Relaxed surfaces of SeTe4Zn5 (I-4)

Miller indices refer to the conventional cell with roughly a = 9.5 Å, c = 6.0 Å. A slab's termination, or an adsorbate's site, needn't be the most stable one. Unless it was free, the lattice is the bulk crystal's, which may come from another functional.

A (210) slab (5 Se, 20 Te and 25 Zn atoms), relaxed in r2SCAN+rVV10:
50
Lattice="5.9939 0 0 0 21.1765 0 0 0 22.9162" pbc="T T F"
Te 2.96 14.769 6.95
Te 2.98 2.197 7.035
Te 2.983 6.349 7
Te 2.928 19.044 7.014
Se 2.968 10.584 7.17
Zn 4.148 0.009 7.711
Zn 4.081 8.558 7.741
Zn 4.103 12.603 7.742
Zn 4.188 16.909 7.686
Zn 4.277 4.278 7.825
Zn 1.569 6.259 9.212
Zn 1.707 10.577 9.247
Zn 1.653 14.814 9.226
Zn 1.571 2.222 9.254
Te 0.124 8.465 9.312
Te 0.123 12.676 9.344
Zn 1.724 19.074 9.35
Te 0.124 0.01 9.36
Se 0.128 4.243 9.364
Te 0.125 16.964 9.38
Te 3.077 2.125 11.445
Zn 4.69 4.224 11.375
Te 3.085 6.322 11.404
Zn 4.517 21.087 11.444
Zn 4.608 8.471 11.458
Te 3.085 10.619 11.512
Zn 4.69 12.717 11.541
Te 3.077 14.816 11.471
Zn 4.517 17.031 11.473
Se 3.084 19.059 11.458
Te 0.125 21.154 13.536
Te 0.123 4.265 13.572
Te 0.124 8.476 13.604
Se 0.128 12.698 13.553
Te 0.124 16.931 13.556
Zn 1.724 19.044 13.566
Zn 1.653 2.127 13.691
Zn 1.707 6.364 13.669
Zn 1.569 10.682 13.704
Zn 1.571 14.719 13.662
Zn 4.277 12.663 15.091
Zn 4.188 0.032 15.231
Zn 4.103 4.338 15.174
Zn 4.081 8.384 15.175
Zn 4.148 16.932 15.205
Se 2.968 6.357 15.746
Te 2.983 10.592 15.916
Te 2.98 14.744 15.881
Te 2.928 19.074 15.902
Te 2.96 2.172 15.967

A (132) slab (5 Se, 20 Te and 25 Zn atoms), relaxed in r2SCAN+rVV10 with the first 10 atoms held:
50
Lattice="7.3366 0 0 -2.4397 17.2946 0 0 0 22.9541" pbc="T T F"
Zn 4.936 4.264 11.367
Zn 2.444 0.862 11.474
Te 2.428 3.484 11.462
Te 4.909 6.889 11.486
Te 0.027 10.381 11.453
Zn 2.463 11.367 11.488
Se 2.448 13.833 11.474
Zn 4.775 14.651 11.453
Te 4.869 17.285 11.494
Zn 0.059 7.756 11.587
Te 7.182 0.123 6.996
Te 2.397 3.541 7.039
Te 4.857 6.964 7.017
Te 2.275 13.889 7.045
Se -0.09 10.421 7.154
Zn 2.103 1.087 7.72
Zn 1.991 11.43 7.733
Zn 4.522 14.956 7.711
Zn 4.648 4.526 7.841
Zn -0.318 8.132 7.78
Zn 1.165 4.254 9.245
Zn -1.167 11.183 9.196
Zn 6.17 0.954 9.28
Zn 3.737 7.73 9.26
Te 3.677 10.366 9.349
Se 6.152 3.439 9.377
Te 1.243 6.888 9.402
Te -1.202 13.811 9.36
Zn 1.322 14.626 9.383
Te 1.279 17.273 9.377
Te 6.149 3.451 13.556
Se 1.251 6.895 13.576
Te 3.69 10.343 13.572
Te -1.195 13.813 13.555
Zn 1.323 14.631 13.565
Te 1.253 17.27 13.609
Zn 6.182 0.829 13.748
Zn 1.271 4.411 13.686
Zn 3.604 7.696 13.673
Zn -1.152 11.178 13.702
Zn -0.27 7.95 15.116
Zn 1.988 1.078 15.196
Zn 4.507 4.54 15.205
Zn 2.138 11.504 15.248
Zn 4.591 15.06 15.185
Se 7.252 0.06 15.791
Te 4.801 6.989 15.903
Te -0.06 10.38 15.949
Te 2.365 13.975 15.892
Te 2.269 3.531 15.95

A (310) slab (8 Se, 32 Te and 40 Zn atoms), relaxed in r2SCAN+rVV10 with the first 30 atoms held:
80
Lattice="11.9878 0 0 2.9969 14.974 0 0 0 26.2392" pbc="T T F"
Zn 4.405 12.969 11.037
Zn 10.399 12.969 11.037
Te 2.998 10.778 11.39
Te 8.991 10.778 11.39
Zn 4.586 8.705 11.747
Zn 10.58 8.705 11.747
Te 2.996 6.622 11.959
Te 8.99 6.622 11.959
Zn 4.495 4.492 12.255
Zn 10.489 4.492 12.255
Te 2.996 2.362 12.551
Te 8.99 2.362 12.551
Zn 4.586 0.28 12.763
Zn 10.58 0.28 12.763
Te 5.995 13.181 13.12
Te 11.988 13.181 13.12
Zn 7.402 10.99 13.472
Zn 13.396 10.99 13.472
Se 5.994 8.984 13.752
Se 11.988 8.984 13.752
Zn 1.408 6.979 14.032
Zn 7.402 6.979 14.032
Te 5.995 4.788 14.385
Te 11.988 4.788 14.385
Zn 1.589 2.715 14.742
Zn 7.583 2.715 14.742
Te 5.993 0.633 14.954
Te 11.987 0.633 14.954
Zn 4.495 13.477 15.25
Zn 10.489 13.477 15.25
Te 2.951 10.257 6.861
Se 8.796 5.856 7.686
Se 2.844 5.987 7.701
Zn 3.82 8.177 7.892
Te 8.821 1.71 8.149
Te 2.874 1.788 8.174
Zn 10.409 7.229 8.485
Zn 9.949 3.928 8.595
Zn 3.948 4.083 8.578
Te 11.818 12.63 8.829
Te 5.791 12.71 8.773
Zn 13.762 10.887 8.993
Zn 7.151 14.821 9.288
Zn 13.127 14.763 9.258
Te 5.961 8.365 9.494
Te 12.122 8.553 9.617
Zn 1.603 6.335 9.74
Zn 7.022 10.716 9.721
Zn 7.53 6.286 9.787
Te 6.005 4.18 10.14
Te 12.001 4.214 10.13
Zn 1.475 1.998 10.379
Zn 7.481 1.991 10.39
Se 0.008 0.033 10.773
Se 6.017 0.029 10.798
Te 2.988 11.331 15.537
Te 9.025 11.302 15.493
Zn 10.637 9.23 15.85
Zn 4.614 9.27 15.832
Te 9.007 7.126 16.115
Te 3.015 7.168 16.113
Zn 10.509 4.945 16.55
Zn 4.419 4.975 16.496
Zn 3.973 0.765 16.563
Se 9.147 2.848 16.637
Se 2.98 2.978 16.763
Zn 7.091 11.627 17.135
Zn 13.012 11.611 17.203
Zn 10.682 0.546 17.289
Te 11.75 13.792 17.531
Te 5.768 13.762 17.582
Zn 7.034 7.456 17.733
Zn 7.585 3.986 17.826
Zn 13.021 7.364 17.752
Te 5.811 9.633 18.149
Te 11.804 9.566 18.165
Zn 1.033 3.04 18.313
Te 11.863 5.319 18.746
Te 5.807 5.377 18.771
Te 11.956 1.075 19.388

A (121) slab (3 Se, 12 Te and 15 Zn atoms), relaxed in r2SCAN+rVV10 with the first 10 atoms held:
30
Lattice="7.3366 0 0 -3.6639 10.592 0 0 0 23.98" pbc="T T F"
Zn 1.283 4.661 10.589
Te -1.204 3.791 10.664
Zn 6.16 1.194 11.071
Te 3.653 0.449 11.321
Zn 0.004 8.475 11.857
Te -2.468 7.625 12.051
Zn 4.775 5.036 12.537
Se 2.448 4.239 12.721
Zn 2.463 1.825 13.228
Te 0.027 0.852 13.391
Te -0.128 10.265 6.9
Te 4.703 6.877 7.58
Zn 2.023 10.47 8.038
Zn -0.405 7.959 8.105
Te 2.252 3.534 8.376
Zn 4.528 4.62 8.828
Zn 2.565 1.065 9.017
Se -3.475 10.585 9.374
Zn 3.782 8.083 9.743
Te 1.26 7.247 9.91
Te 1.25 7.951 14.077
Zn 3.691 8.901 14.117
Zn 5.64 2.189 14.811
Te -1.216 4.713 14.784
Zn 1.4 5.328 14.76
Zn -0.436 9.387 15.386
Te 3.41 1.351 15.647
Zn 4.405 6.204 16.178
Se -2.511 8.566 16.202
Te 2.37 5.091 17.067
